Relaxed structures: Fm-3m Ag(111) on P63/mmc K3P(0001)

4 cells of Ag(111) on 1 of K3P(0001), with [01-1] along [11-20]; the film is strained by −2.3% and −2.3% in the plane and +2.0% along its normal. The learned potential PET-MAD placed the film on the substrate, for up to three pairs of terminations. DFT then relaxed up to 6 Å on each side of the interface, with the rest of the substrate held and the rest of the film rigid, and the same atoms of each slab alone.

The interface (Ag20K15P5), relaxed in r2SCAN+rVV10:
40
Lattice="5.6418 0 0 -2.8209 4.8859 0 0 0 50.4" pbc="T T F"
K 0.009 3.259 7.607
K -2.812 4.884 9.349
P 2.817 1.619 9.365
K -0.001 3.256 11.058
K 2.821 1.629 12.688
K 0 0 14.371
P 0 3.257 14.371
K 2.821 1.629 16.055
K 0 3.257 17.672
K 0 0 19.355
P 2.821 1.629 19.355
K 0 3.257 21.038
K 2.821 1.629 22.655
K 0 0 24.338
P 0 3.257 24.338
K 2.821 1.629 26.022
K -0.006 3.259 27.517
P 2.829 1.599 29.326
K 2.828 4.856 30.003
K 0.011 3.222 30.518
Ag 2.822 1.601 31.965
Ag 0.002 1.585 33.245
Ag -1.43 4.045 33.242
Ag 1.416 4.054 33.245
Ag 1.413 2.41 35.565
Ag 4.208 2.407 35.561
Ag -0.012 4.874 35.562
Ag 2.811 4.858 35.62
Ag 1.414 0.778 37.96
Ag 4.235 0.778 37.96
Ag 0.003 3.221 37.96
Ag 2.824 3.221 37.96
Ag 0.008 1.591 40.354
Ag 2.829 1.591 40.354
Ag -1.402 4.034 40.354
Ag 1.419 4.034 40.354
Ag 1.416 2.407 42.763
Ag 4.237 2.407 42.763
Ag 0.006 4.849 42.763
Ag 2.827 4.849 42.763

The strained slab of Fm-3m Ag(111) alone (Ag20), relaxed in r2SCAN+rVV10:
20
Lattice="5.6418 0 0 -2.8209 4.8859 0 0 0 23.04" pbc="T T F"
Ag -0.02 1.603 6.716
Ag 2.802 1.603 6.718
Ag -1.431 4.046 6.716
Ag 1.391 4.046 6.715
Ag 1.39 2.418 9.131
Ag 4.212 2.418 9.131
Ag -0.02 4.86 9.131
Ag 2.801 4.861 9.134
Ag 1.388 0.792 11.522
Ag 4.209 0.792 11.522
Ag -0.022 3.235 11.522
Ag 2.799 3.235 11.522
Ag -0.017 1.605 13.916
Ag 2.804 1.605 13.916
Ag -1.428 4.048 13.916
Ag 1.393 4.048 13.916
Ag 1.391 2.421 16.325
Ag 4.212 2.421 16.325
Ag -0.02 4.864 16.325
Ag 2.801 4.864 16.325
